Relaxed point defects in Zr2S3Se3 (Pm)

Each is one defect in a periodic cell, named by the atoms that it adds and removes. Nearby atoms may have rearranged, and its site needn't be the most stable one. Unless it was free, the lattice is the bulk crystal's, which may come from another functional.

One interstitial Se atom (S18Se19Zr12, charge +2), relaxed in r2SCAN+rVV10:
49
Lattice="3.9916 0 9.2144 10.4617 0 0.0363 0 11.0824 0" pbc="T T T"
Se 9.416 0.309 0.926
Se 9.48 7.1 1.023
Se 4.441 3.687 1.491
Se 9.665 3.707 1.514
Se 4.502 7.379 1.52
Se 4.514 11.079 1.522
S 2.299 0.044 1.704
S 2.289 7.357 1.709
Se 10.336 9.298 1.748
S 2.225 3.7 1.758
S 7.439 3.711 1.785
S 7.456 0.019 1.928
S 7.467 7.415 1.909
Zr 3.354 1.854 3.233
Zr 3.352 5.539 3.236
Zr 3.369 9.239 3.226
Zr 8.559 1.906 3.302
Zr 8.551 5.503 3.307
Zr 8.478 9.231 3.723
S 11.144 1.8 4.135
S 5.941 1.851 4.195
S 5.94 5.537 4.186
S 11.142 5.576 4.163
S 5.926 9.228 4.205
S 11.195 9.217 4.289
S 3.327 0.001 5.074
S 3.312 3.696 5.07
S 8.528 3.7 5.129
S 3.327 7.39 5.078
S 8.564 0.125 5.207
S 8.564 7.265 5.219
Zr 5.911 0.023 6.039
Zr 5.904 3.701 6.019
Zr 11.132 3.678 5.956
Zr 5.91 7.352 6.044
Zr 11.171 0.026 6.068
Zr 11.175 7.355 6.085
Se 12.37 1.922 7.606
Se 12.365 5.482 7.639
Se 4.731 1.856 7.713
Se 7.12 1.869 7.687
Se 4.724 5.528 7.715
Se 7.113 5.529 7.709
Se 9.976 5.501 7.726
Se 4.73 9.227 7.663
Se 7.12 9.235 7.683
Se 9.973 9.229 7.744
Se 12.365 9.254 7.666
Se 9.984 1.844 7.752

One interstitial Se atom (S18Se19Zr12, charge +4), loosely relaxed in r2SCAN+rVV10:
49
Lattice="3.9916 0 9.2144 10.4617 0 0.0363 0 11.0824 0" pbc="T T T"
Se 4.394 3.661 1.433
Se 9.632 3.655 1.471
Se 4.429 7.361 1.463
Se 9.716 7.392 1.495
Se 4.408 11.068 1.456
Se 9.665 0.012 1.584
S 2.195 0.025 1.732
S 7.408 3.648 1.692
S 2.178 3.662 1.694
S 2.209 7.378 1.7
S 7.503 7.38 1.719
S 7.43 0 1.753
Zr 8.51 1.846 3.237
Zr 3.307 1.855 3.22
Zr 8.503 5.413 3.217
Zr 3.294 5.485 3.153
Zr 3.306 9.234 3.174
Zr 8.521 9.271 3.269
S 5.901 5.411 4.023
S 5.903 1.805 4.1
S 11.126 1.835 4.103
S 11.107 5.482 4.071
S 5.887 9.196 4.123
S 11.153 9.187 4.155
S 3.29 3.697 5.043
S 8.528 7.357 5.05
S 8.514 3.667 5.072
S 3.299 7.414 5.103
S 3.288 11.028 5.09
S 8.509 11.07 5.088
Zr 5.92 7.189 5.747
Zr 5.873 0.004 5.921
Zr 11.108 0.028 5.891
Zr 5.905 3.605 5.922
Zr 11.108 3.623 5.934
Zr 11.116 7.239 5.857
Se 7.158 5.478 7.519
Se 6.998 9.067 7.532
Se 7.077 1.768 7.623
Se 9.912 1.826 7.637
Se 4.688 1.927 7.642
Se 12.3 1.872 7.649
Se 12.346 5.458 7.614
Se 4.815 5.465 7.725
Se 9.979 5.529 7.69
Se 10.046 9.116 7.657
Se 13.839 7.938 8.08
Se 12.229 9.796 8.109
Se 4.952 9.799 8.358

One interstitial Se atom (S18Se19Zr12, charge +6), loosely relaxed in r2SCAN+rVV10:
49
Lattice="3.9916 0 9.2144 10.4617 0 0.0363 0 11.0824 0" pbc="T T T"
Se 4.404 3.69 1.368
Se 9.543 3.658 1.432
Se 4.44 7.387 1.42
Se 9.549 11.038 1.423
Se 4.398 11.078 1.365
S 2.195 0.058 1.638
S 2.181 3.711 1.627
S 2.237 7.405 1.599
S 7.45 7.592 1.579
S 7.337 0.019 1.741
S 7.327 3.707 1.71
Se 9.672 7.3 1.748
Zr 3.311 1.938 3.138
Zr 3.311 5.486 3.131
Zr 3.309 9.267 3.134
Zr 8.448 1.849 3.164
Zr 8.434 5.398 3.272
Zr 8.5 9.327 3.289
S 11.078 1.881 3.984
S 11.111 5.413 3.994
S 5.871 1.886 4.086
S 5.875 5.534 4.076
S 5.859 9.236 4.105
S 11.131 9.294 4.088
S 3.196 7.367 4.944
S 3.235 0.068 4.963
S 3.253 3.729 5.039
S 8.457 7.394 5.044
S 8.517 0.015 5.122
S 8.5 3.649 5.08
Zr 11.062 7.259 5.624
Zr 11.128 0.154 5.787
Zr 11.104 3.603 5.834
Zr 5.84 0.086 5.867
Zr 5.832 7.338 5.888
Zr 5.862 3.695 5.993
Se 3.963 9.203 7.04
Se 9.952 1.847 7.632
Se 7.081 1.852 7.585
Se 12.33 1.889 7.561
Se 4.678 5.561 7.64
Se 7.046 5.606 7.627
Se 9.984 5.596 7.581
Se 10.292 9.165 7.629
Se 7.167 9.267 7.604
Se 4.704 1.808 7.684
Se 12.279 5.901 7.843
Se 12.235 8.455 8.613
Se 5.284 9.271 8.965

One interstitial Se atom (S18Se19Zr12, charge -2), loosely relaxed in r2SCAN+rVV10:
49
Lattice="3.9916 0 9.2144 10.4617 0 0.0363 0 11.0824 0" pbc="T T T"
Se 7.809 8.259 0.373
Se 4.456 0.005 1.39
Se 9.613 0.031 1.389
Se 4.485 3.718 1.417
Se 9.685 3.693 1.452
Se 9.875 7.345 1.487
Se 4.512 7.371 1.503
S 2.233 0.046 1.638
S 2.254 3.712 1.642
S 2.231 7.415 1.6
S 7.417 0.193 1.696
S 7.475 3.706 1.728
S 6.984 7.137 2.163
Zr 8.467 9.173 3.015
Zr 3.369 1.871 3.144
Zr 3.344 5.58 3.139
Zr 3.325 9.234 3.115
Zr 8.589 1.87 3.232
Zr 8.616 5.565 3.211
S 11.157 9.265 4.024
S 5.955 1.881 4.122
S 11.197 1.876 4.08
S 11.208 5.574 4.098
S 5.919 9.287 4.098
S 5.926 5.506 4.169
S 3.362 0.04 4.932
S 8.562 11.04 4.949
S 3.344 3.712 4.986
S 8.579 3.715 5.047
S 3.364 7.405 4.956
S 8.585 7.433 5.01
Zr 11.155 0.005 5.904
Zr 11.177 3.707 5.925
Zr 11.194 7.484 5.908
Zr 5.936 3.701 5.976
Zr 5.976 7.445 5.963
Zr 5.964 11.076 5.955
Se 12.641 9.348 7.231
Se 12.413 5.571 7.526
Se 9.921 9.259 7.532
Se 4.72 1.841 7.608
Se 9.953 1.845 7.586
Se 7.162 1.87 7.617
Se 12.38 1.883 7.585
Se 7.178 5.573 7.597
Se 10.008 5.578 7.606
Se 4.749 9.255 7.575
Se 7.233 9.261 7.57
Se 4.765 5.573 7.654

One interstitial Se atom (S18Se19Zr12, charge -4), loosely relaxed in r2SCAN+rVV10:
49
Lattice="3.9916 0 9.2144 10.4617 0 0.0363 0 11.0824 0" pbc="T T T"
Se 10.074 6.274 1.228
Se 10.085 8.612 1.251
Se 4.444 3.704 1.514
Se 4.651 0.062 1.616
Se 9.577 3.515 1.6
Se 9.767 0.247 1.727
Se 4.758 7.428 1.693
S 2.183 0.026 1.792
S 7.244 0.08 1.781
S 7.356 3.718 1.766
S 2.215 3.757 1.775
S 2.374 7.419 1.775
S 7.239 7.432 1.917
Zr 3.308 1.841 3.227
Zr 3.395 5.624 3.249
Zr 8.519 5.601 3.19
Zr 3.404 9.28 3.201
Zr 8.491 9.324 3.158
Zr 8.422 1.845 3.325
S 5.875 1.884 4.228
S 11.161 1.893 4.238
S 5.916 5.535 4.201
S 11.181 5.57 4.238
S 5.917 9.302 4.223
S 11.186 9.277 4.261
S 3.313 0.046 5.104
S 8.522 0.023 5.138
S 3.315 3.709 5.069
S 8.537 3.745 5.096
S 8.57 7.447 5.053
S 3.341 7.451 5.088
Zr 5.928 0.035 6.041
Zr 11.147 0.034 6.036
Zr 5.949 3.736 6.034
Zr 11.168 3.741 6.049
Zr 5.94 7.411 5.991
Zr 11.134 7.423 6.042
Se 4.666 5.532 7.524
Se 4.673 9.264 7.538
Se 12.386 5.595 7.639
Se 4.718 1.877 7.733
Se 7.158 1.894 7.697
Se 9.941 1.873 7.738
Se 12.375 1.889 7.705
Se 7.15 5.623 7.71
Se 9.895 5.553 7.678
Se 9.899 9.263 7.68
Se 12.322 9.307 7.711
Se 7.092 9.272 7.759

One interstitial Se atom (S18Se19Zr12, charge +1, atomic moments summing to 0.7 μB), loosely relaxed in r2SCAN+rVV10:
49
Lattice="3.9916 0 9.2144 10.4617 0 0.0363 0 11.0824 0" pbc="T T T"
Se 9.323 0.636 0.927
Se 9.594 7.043 1.429
Se 4.534 0.015 1.544
Se 4.445 3.686 1.512
Se 4.458 7.352 1.508
Se 10.296 9.662 1.484
Se 9.674 3.742 1.625
S 2.316 0.034 1.722
S 2.24 7.385 1.746
S 2.227 3.687 1.757
S 7.449 3.698 1.796
S 7.447 7.427 1.828
S 7.425 0.051 1.921
Zr 3.368 9.231 3.236
Zr 3.355 1.849 3.252
Zr 3.33 5.533 3.251
Zr 8.539 1.884 3.354
Zr 8.514 5.502 3.362
Zr 8.562 9.137 3.461
S 11.131 1.782 4.141
S 5.928 1.864 4.215
S 5.923 5.514 4.19
S 11.154 5.545 4.196
S 5.955 9.223 4.177
S 11.208 9.163 4.264
S 3.314 3.697 5.08
S 3.336 7.374 5.085
S 3.333 11.069 5.072
S 8.575 11.065 5.143
S 8.526 3.684 5.175
S 8.567 7.31 5.199
Zr 5.908 3.698 6.047
Zr 11.124 3.684 5.969
Zr 5.93 7.346 6.015
Zr 5.934 11.078 6.004
Zr 11.161 11.057 6.027
Zr 11.185 7.344 6.085
Se 12.403 1.908 7.479
Se 4.69 9.203 7.528
Se 4.765 1.826 7.737
Se 7.159 1.846 7.654
Se 4.735 5.535 7.734
Se 7.124 5.526 7.704
Se 9.98 5.487 7.748
Se 12.368 5.474 7.676
Se 7.071 9.231 7.735
Se 9.937 9.204 7.678
Se 10.036 1.8 7.787
Se 12.325 9.235 7.768

One interstitial Se atom (S18Se19Zr12, charge +3, atomic moments summing to 0.7 μB), loosely relaxed in r2SCAN+rVV10:
49
Lattice="3.9916 0 9.2144 10.4617 0 0.0363 0 11.0824 0" pbc="T T T"
Se 4.398 3.621 1.421
Se 4.421 7.344 1.441
Se 9.615 3.651 1.469
Se 4.413 11.05 1.47
Se 9.683 7.349 1.613
Se 9.666 11.071 1.607
S 2.178 3.613 1.679
S 7.396 3.644 1.708
S 2.197 7.369 1.656
S 7.458 7.392 1.704
S 2.203 0.031 1.763
S 7.437 11.079 1.771
Zr 3.279 5.467 3.109
Zr 8.487 5.461 3.201
Zr 3.298 9.204 3.171
Zr 3.317 1.847 3.251
Zr 8.518 1.851 3.258
Zr 8.513 9.224 3.278
S 5.887 5.431 4.024
S 5.91 1.8 4.12
S 11.133 1.827 4.124
S 11.097 5.435 4.062
S 5.861 9.194 4.142
S 11.158 9.201 4.162
S 3.29 3.702 5.038
S 3.259 7.319 4.979
S 8.516 3.677 5.074
S 8.495 7.356 5.077
S 3.297 11.007 5.102
S 8.512 11.06 5.096
Zr 5.854 7.2 5.769
Zr 11.107 7.22 5.801
Zr 11.117 0.02 5.931
Zr 5.907 3.631 5.917
Zr 5.88 0.002 5.954
Zr 11.111 3.624 5.951
Se 7.132 5.491 7.522
Se 7.027 9.066 7.499
Se 7.077 1.782 7.636
Se 4.687 1.958 7.626
Se 12.345 5.562 7.586
Se 10.09 9.073 7.641
Se 9.925 1.788 7.665
Se 12.313 1.935 7.664
Se 4.784 5.488 7.731
Se 9.977 5.491 7.673
Se 3.516 8.115 7.843
Se 12.241 9.824 8.121
Se 5.043 9.839 8.461

One interstitial Se atom (S18Se19Zr12, charge +7, atomic moments summing to 0.7 μB), loosely relaxed in r2SCAN+rVV10:
49
Lattice="3.9916 0 9.2144 10.4617 0 0.0363 0 11.0824 0" pbc="T T T"
Se 4.384 0.007 1.342
Se 4.394 3.698 1.355
Se 9.543 3.663 1.416
Se 4.431 7.399 1.408
Se 9.559 11.051 1.418
S 2.19 0.04 1.647
S 2.172 3.7 1.63
S 2.231 7.405 1.599
S 7.451 7.593 1.593
S 7.349 0.008 1.73
S 7.33 3.703 1.701
Se 9.674 7.304 1.745
Zr 3.309 1.928 3.134
Zr 3.304 5.476 3.123
Zr 3.313 9.248 3.143
Zr 8.455 1.845 3.154
Zr 8.448 5.392 3.26
Zr 8.517 9.327 3.296
S 11.082 1.873 3.984
S 11.112 5.409 3.993
S 5.878 5.571 4.046
S 5.874 1.883 4.074
S 5.87 9.255 4.094
S 11.138 9.294 4.095
S 3.246 0.06 4.967
S 3.263 3.727 5.04
S 3.204 7.352 4.954
S 8.448 7.378 5.046
S 8.514 0.019 5.126
S 8.495 3.643 5.082
Zr 11.055 7.258 5.625
Zr 11.128 0.151 5.798
Zr 11.105 3.59 5.831
Zr 5.841 0.097 5.865
Zr 5.867 3.75 5.902
Zr 5.816 7.386 5.856
Se 3.958 9.211 7.042
Se 7.072 1.863 7.62
Se 9.97 1.852 7.647
Se 12.334 1.884 7.562
Se 7.042 5.568 7.636
Se 10.002 5.583 7.585
Se 10.262 9.152 7.624
Se 7.157 9.26 7.621
Se 4.73 1.829 7.745
Se 4.701 5.505 7.666
Se 12.276 5.94 7.861
Se 12.192 8.456 8.633
Se 5.267 9.26 8.98

One interstitial Se atom (S18Se19Zr12, charge -1, atomic moments summing to 0.7 μB), relaxed in r2SCAN+rVV10:
49
Lattice="3.9916 0 9.2144 10.4617 0 0.0363 0 11.0824 0" pbc="T T T"
Se 7.858 8.204 0.471
Se 4.451 0.007 1.387
Se 9.615 0.02 1.395
Se 4.481 3.714 1.41
Se 9.682 3.682 1.441
Se 9.883 7.334 1.468
Se 4.502 7.369 1.495
S 2.231 0.051 1.637
S 2.255 3.722 1.633
S 2.239 7.433 1.604
S 7.418 0.174 1.698
S 7.476 3.708 1.721
S 6.97 7.106 2.2
Zr 8.478 9.178 3.045
Zr 3.363 1.878 3.137
Zr 3.345 5.576 3.138
Zr 3.329 9.248 3.118
Zr 8.584 1.869 3.22
Zr 8.624 5.535 3.221
S 11.151 9.269 4.02
S 5.952 1.883 4.112
S 11.194 1.895 4.063
S 11.204 5.574 4.08
S 5.917 9.292 4.102
S 5.915 5.511 4.165
S 3.353 0.048 4.941
S 3.341 3.713 4.986
S 3.355 7.409 4.959
S 8.585 7.415 5.021
S 8.564 11.056 4.957
S 8.578 3.707 5.051
Zr 5.959 0.01 5.941
Zr 11.158 0.035 5.862
Zr 11.178 3.717 5.917
Zr 11.181 7.468 5.884
Zr 5.933 3.701 5.966
Zr 5.964 7.43 5.953
Se 12.58 9.351 7.265
Se 12.409 5.587 7.51
Se 7.238 9.26 7.538
Se 9.962 9.278 7.535
Se 4.744 1.85 7.624
Se 7.152 1.872 7.61
Se 9.976 1.852 7.588
Se 12.372 1.884 7.568
Se 7.173 5.569 7.58
Se 10.02 5.577 7.621
Se 4.751 9.259 7.593
Se 4.778 5.566 7.665

One interstitial Se atom (S18Se19Zr12, charge -3, atomic moments summing to 0.7 μB), loosely relaxed in r2SCAN+rVV10:
49
Lattice="3.9916 0 9.2144 10.4617 0 0.0363 0 11.0824 0" pbc="T T T"
Se 10.096 6.26 1.23
Se 10.102 8.605 1.238
Se 4.437 3.701 1.512
Se 4.622 0.056 1.619
Se 9.583 3.51 1.6
Se 9.757 0.235 1.714
Se 4.755 7.422 1.698
S 2.199 0.032 1.779
S 7.274 0.094 1.781
S 7.372 3.71 1.775
S 2.217 3.764 1.778
S 2.379 7.423 1.775
S 7.258 7.428 1.914
Zr 3.307 1.848 3.237
Zr 8.532 5.599 3.19
Zr 3.396 9.278 3.21
Zr 8.499 9.317 3.151
Zr 8.441 1.842 3.342
Zr 3.394 5.62 3.251
S 5.875 1.885 4.217
S 11.153 1.887 4.228
S 5.922 5.532 4.194
S 11.188 5.574 4.238
S 5.918 9.31 4.21
S 11.198 9.28 4.245
S 3.31 0.05 5.109
S 8.527 0.012 5.145
S 3.312 3.717 5.085
S 8.539 3.75 5.111
S 3.337 7.443 5.098
S 8.572 7.448 5.061
Zr 5.93 0.037 6.022
Zr 11.149 0.028 6.025
Zr 5.938 3.728 6.012
Zr 11.155 3.736 6.025
Zr 5.946 7.424 5.96
Zr 11.144 7.437 6.021
Se 4.684 5.551 7.512
Se 4.68 9.263 7.509
Se 7.149 1.9 7.679
Se 12.366 1.899 7.686
Se 7.078 5.613 7.747
Se 9.913 5.569 7.669
Se 12.315 5.594 7.712
Se 9.903 9.26 7.655
Se 4.751 1.874 7.752
Se 9.973 1.865 7.763
Se 7.052 9.275 7.779
Se 12.283 9.309 7.764

One interstitial S atom (S19Se18Zr12, charge +2), loosely relaxed in r2SCAN+rVV10:
49
Lattice="3.9916 0 9.2144 10.4617 0 0.0363 0 11.0824 0" pbc="T T T"
Se 4.483 3.658 1.482
Se 9.62 3.678 1.499
Se 4.453 7.372 1.503
Se 9.599 7.379 1.527
Se 9.67 -0.001 1.607
Se 4.455 11.076 1.557
S 2.262 3.674 1.693
S 2.234 11.054 1.742
S 7.405 3.681 1.769
S 2.229 7.365 1.752
S 7.445 11.06 1.835
S 7.398 7.376 1.938
Zr 3.349 1.837 3.222
Zr 3.371 5.497 3.204
Zr 3.345 9.215 3.242
Zr 8.518 1.85 3.27
Zr 8.522 5.496 3.267
Zr 8.546 9.225 3.319
S 11.171 5.294 4.014
S 11.165 1.836 4.077
S 5.929 1.827 4.19
S 5.934 5.513 4.192
S 5.931 9.203 4.224
S 11.171 9.194 4.19
S 8.556 0.01 5.119
S 3.329 3.665 5.063
S 8.547 3.669 5.11
S 3.302 7.363 5.099
S 3.322 11.07 5.072
S 8.597 7.363 5.154
Zr 11.165 7.119 5.651
Zr 11.157 0.056 5.828
Zr 11.162 3.598 5.913
Zr 5.92 3.668 6.023
Zr 5.929 7.334 6.028
Zr 5.925 11.071 6.028
Se 9.958 5.386 7.623
Se 12.352 5.373 7.617
Se 7.164 9.2 7.638
Se 4.749 1.842 7.733
Se 7.129 1.824 7.676
Se 9.992 1.842 7.727
Se 12.365 1.811 7.67
Se 4.725 5.524 7.704
Se 7.112 5.506 7.71
Se 4.796 9.202 7.767
Se 12.401 9.833 7.936
S 11.155 7.878 8.088
Se 9.969 9.87 8.055

One interstitial S atom (S19Se18Zr12, charge +4), loosely relaxed in r2SCAN+rVV10:
49
Lattice="3.9916 0 9.2144 10.4617 0 0.0363 0 11.0824 0" pbc="T T T"
Se 4.4 3.683 1.546
Se 9.623 3.66 1.558
Se 9.628 7.361 1.591
Se 9.637 11.053 1.592
S 2.295 7.376 1.746
Se 4.44 11.066 1.681
S 2.21 -0.001 1.84
S 2.181 3.667 1.789
S 7.406 3.651 1.826
S 4.361 7.373 1.801
S 7.416 7.367 1.821
S 7.429 0.013 1.857
Zr 3.294 1.864 3.322
Zr 3.28 5.474 3.295
Zr 8.519 5.492 3.282
Zr 8.52 9.213 3.309
Zr 8.535 1.873 3.356
Zr 3.286 9.222 3.352
S 5.903 1.847 4.201
S 11.136 1.815 4.21
S 11.123 5.442 4.158
S 5.876 5.465 4.175
S 5.914 9.189 4.266
S 11.099 9.194 4.257
S 3.286 3.681 5.155
S 8.527 3.694 5.182
S 3.26 7.363 5.176
S 8.495 7.381 5.192
S 8.518 11.019 5.23
S 3.283 11.069 5.167
Zr 5.864 7.223 5.944
Zr 11.092 7.214 5.9
Zr 5.873 0.043 5.983
Zr 11.103 0.039 6.018
Zr 5.875 3.645 6.045
Zr 11.142 3.629 6.045
Se 12.378 5.498 7.641
Se 12.245 9.083 7.645
Se 4.679 1.819 7.739
Se 9.919 1.902 7.744
Se 7.118 5.517 7.708
Se 12.304 1.774 7.751
Se 7.059 1.882 7.752
Se 4.751 5.511 7.816
Se 4.858 9.101 7.772
Se 10.045 5.43 7.896
Se 8.729 7.987 8.15
Se 7.051 9.767 8.166
Se 10.243 9.787 8.603

One interstitial S atom (S19Se18Zr12, charge -2), loosely relaxed in r2SCAN+rVV10:
49
Lattice="3.9916 0 9.2144 10.4617 0 0.0363 0 11.0824 0" pbc="T T T"
Se 10.087 6.396 1.262
S 10.085 8.604 1.3
Se 4.43 0.059 1.519
Se 4.433 3.708 1.518
Se 9.597 0.263 1.566
Se 9.61 3.595 1.602
Se 4.735 7.428 1.696
S 2.213 0.014 1.786
S 7.395 0.061 1.779
S 7.389 3.677 1.774
S 2.215 3.764 1.781
S 2.37 7.43 1.778
S 7.248 7.432 1.919
Zr 8.57 9.241 3.142
Zr 8.515 5.605 3.186
Zr 3.299 1.886 3.272
Zr 3.388 5.621 3.251
Zr 3.391 9.236 3.256
Zr 8.478 1.883 3.373
S 5.886 1.877 4.194
S 11.149 1.878 4.211
S 5.921 5.532 4.196
S 11.203 5.576 4.242
S 5.922 9.309 4.215
S 11.218 9.27 4.243
S 3.317 0.052 5.103
S 3.316 3.723 5.096
S 8.546 3.766 5.118
S 3.343 7.424 5.122
S 8.583 7.436 5.07
S 8.551 11.078 5.109
Zr 5.931 0.037 6.017
Zr 11.16 0.016 6.029
Zr 5.936 3.721 6.006
Zr 11.156 3.743 6.023
Zr 5.942 7.412 5.97
Zr 11.159 7.425 6.031
Se 4.685 5.545 7.523
Se 4.698 9.261 7.546
Se 7.17 1.891 7.644
Se 12.386 1.893 7.646
Se 9.905 5.58 7.64
Se 7.076 9.259 7.74
Se 9.923 9.259 7.663
Se 4.773 1.886 7.768
Se 9.993 1.872 7.768
Se 7.057 5.586 7.763
Se 12.285 5.578 7.768
Se 12.305 9.289 7.769

One interstitial S atom (S19Se18Zr12, charge -4), loosely relaxed in r2SCAN+rVV10:
49
Lattice="3.9916 0 9.2144 10.4617 0 0.0363 0 11.0824 0" pbc="T T T"
Se 10.041 6.396 1.249
S 10.027 8.603 1.301
Se 4.439 3.715 1.508
Se 4.66 0.057 1.625
Se 9.584 3.574 1.587
Se 9.78 0.252 1.701
Se 4.742 7.424 1.695
S 2.174 0.023 1.797
S 7.247 0.075 1.773
S 7.353 3.704 1.759
S 2.211 3.759 1.772
S 2.35 7.421 1.786
S 7.208 7.436 1.903
Zr 8.514 9.314 3.11
Zr 3.309 1.839 3.222
Zr 8.493 5.603 3.186
Zr 3.4 9.275 3.203
Zr 8.439 1.841 3.305
Zr 3.384 5.626 3.251
S 5.884 1.879 4.223
S 11.167 1.888 4.239
S 5.911 5.537 4.205
S 11.183 5.567 4.235
S 5.915 9.293 4.237
S 11.197 9.274 4.252
S 8.574 7.451 5.038
S 3.319 0.044 5.105
S 8.53 0.014 5.118
S 3.32 3.708 5.068
S 8.54 3.741 5.086
S 3.344 7.446 5.098
Zr 5.929 0.029 6.042
Zr 11.158 0.022 6.033
Zr 5.952 3.727 6.03
Zr 11.175 3.74 6.044
Zr 5.938 7.407 6.003
Zr 11.146 7.421 6.036
Se 4.676 5.512 7.556
Se 12.394 5.595 7.636
Se 4.695 9.253 7.595
Se 4.727 1.873 7.735
Se 7.163 1.893 7.695
Se 9.949 1.863 7.726
Se 12.38 1.888 7.7
Se 7.162 5.617 7.699
Se 9.901 5.552 7.672
Se 7.111 9.272 7.74
Se 9.917 9.253 7.685
Se 12.333 9.297 7.727

One interstitial S atom (S19Se18Zr12, charge +1, atomic moments summing to 0.7 μB), loosely relaxed in r2SCAN+rVV10:
49
Lattice="3.9916 0 9.2144 10.4617 0 0.0363 0 11.0824 0" pbc="T T T"
Se 9.629 3.641 1.517
Se 4.449 3.678 1.471
Se 4.431 7.351 1.506
Se 9.573 7.359 1.523
Se 4.476 11.046 1.497
S 2.227 3.686 1.71
S 2.254 11.057 1.72
Se 9.709 11.054 1.685
S 7.411 3.628 1.779
S 2.207 7.368 1.757
S 7.475 11.001 1.795
S 7.383 7.306 1.972
Zr 3.355 1.84 3.193
Zr 3.321 5.503 3.232
Zr 3.334 9.208 3.234
Zr 8.525 1.816 3.286
Zr 8.532 5.455 3.286
Zr 8.546 9.182 3.337
S 11.164 1.871 4.096
S 11.137 5.482 4.12
S 5.931 1.793 4.185
S 5.904 5.474 4.181
S 5.93 9.192 4.21
S 11.193 9.201 4.169
S 3.335 0.014 5.032
S 8.535 3.643 5.122
S 3.319 3.655 5.054
S 8.541 7.298 5.118
S 3.285 7.37 5.096
S 8.543 11.042 5.147
Zr 11.172 0.071 5.865
Zr 11.134 3.674 5.933
Zr 11.113 7.312 5.936
Zr 5.91 3.637 6.013
Zr 5.91 7.305 6.001
Zr 5.909 11.028 6.037
Se 9.784 9.276 7.402
Se 12.374 1.94 7.637
Se 12.396 5.377 7.55
Se 7.153 5.479 7.63
Se 4.633 9.113 7.602
Se 4.753 1.783 7.748
Se 7.134 1.816 7.663
Se 10.003 1.824 7.693
Se 4.765 5.494 7.757
Se 10.017 5.524 7.755
Se 7.003 9.173 7.813
Se 12.628 10.205 7.952
S 11.539 8.268 8.33

One interstitial S atom (S19Se18Zr12, charge +3, atomic moments summing to 0.7 μB), loosely relaxed in r2SCAN+rVV10:
49
Lattice="3.9916 0 9.2144 10.4617 0 0.0363 0 11.0824 0" pbc="T T T"
Se 9.625 3.633 1.558
Se 4.377 3.685 1.554
Se 9.635 7.351 1.592
Se 9.64 11.037 1.598
S 2.284 7.384 1.735
Se 4.439 11.052 1.698
S 7.405 3.615 1.815
S 2.161 3.661 1.808
S 7.418 7.369 1.772
S 2.212 11.073 1.844
S 7.433 0.029 1.898
S 4.354 7.356 1.851
Zr 8.496 5.481 3.249
Zr 3.292 1.86 3.336
Zr 3.253 5.497 3.3
Zr 8.515 9.196 3.312
Zr 8.549 1.857 3.379
Zr 3.272 9.201 3.363
S 5.904 1.84 4.214
S 11.143 1.803 4.235
S 5.856 5.443 4.163
S 11.103 5.462 4.174
S 5.91 9.197 4.26
S 11.078 9.187 4.274
S 8.453 7.316 5.118
S 3.28 3.68 5.161
S 8.518 3.701 5.172
S 3.236 7.365 5.194
S 8.527 11.016 5.225
S 3.281 11.064 5.174
Zr 5.852 7.222 5.913
Zr 11.037 7.231 5.943
Zr 5.881 0.028 6.01
Zr 5.872 3.641 6.05
Zr 11.137 3.638 6.04
Zr 11.11 0.017 6.06
Se 12.35 5.506 7.647
Se 12.298 9.089 7.617
Se 4.676 1.792 7.74
Se 9.903 1.924 7.727
Se 7.104 5.575 7.689
Se 12.292 1.785 7.776
Se 7.057 1.929 7.778
Se 4.738 5.481 7.796
Se 4.912 9.087 7.784
Se 10.01 5.42 7.895
Se 8.89 8.089 7.984
Se 7.102 9.801 8.118
Se 10.336 9.831 8.656

One interstitial S atom (S19Se18Zr12, charge -1, atomic moments summing to 0.7 μB), relaxed in r2SCAN+rVV10:
49
Lattice="3.9916 0 9.2144 10.4617 0 0.0363 0 11.0824 0" pbc="T T T"
Se 10.098 6.598 1.309
S 10.04 8.768 1.265
Se 4.427 0.037 1.515
Se 4.422 3.685 1.505
Se 9.597 0.34 1.574
Se 9.598 3.665 1.604
Se 4.73 7.37 1.653
S 2.21 0.001 1.769
S 7.402 0.079 1.777
S 2.208 3.73 1.783
S 7.385 3.71 1.803
S 2.352 7.35 1.753
S 7.285 7.381 1.887
Zr 3.367 9.215 3.225
Zr 8.558 9.296 3.198
Zr 3.299 1.865 3.269
Zr 3.39 5.576 3.257
Zr 8.504 5.594 3.268
Zr 8.473 1.911 3.38
S 5.889 1.875 4.197
S 11.146 1.88 4.209
S 5.927 5.518 4.204
S 11.189 5.554 4.231
S 5.935 9.283 4.177
S 11.19 9.259 4.216
S 3.319 0.015 5.08
S 8.545 0.025 5.123
S 3.318 3.703 5.103
S 3.34 7.411 5.098
S 8.582 7.449 5.084
S 8.546 3.764 5.156
Zr 5.934 0.022 6.005
Zr 11.157 0.022 6.021
Zr 5.934 3.706 6.029
Zr 11.165 3.72 6.04
Zr 5.949 7.406 5.969
Zr 11.161 7.424 6.025
Se 4.7 9.25 7.523
Se 4.708 5.545 7.564
Se 7.158 1.865 7.659
Se 12.385 1.871 7.663
Se 7.087 5.578 7.745
Se 9.942 5.581 7.68
Se 12.328 5.566 7.737
Se 7.073 9.251 7.74
Se 9.927 9.266 7.659
Se 12.307 9.283 7.737
Se 4.764 1.861 7.755
Se 9.994 1.868 7.768
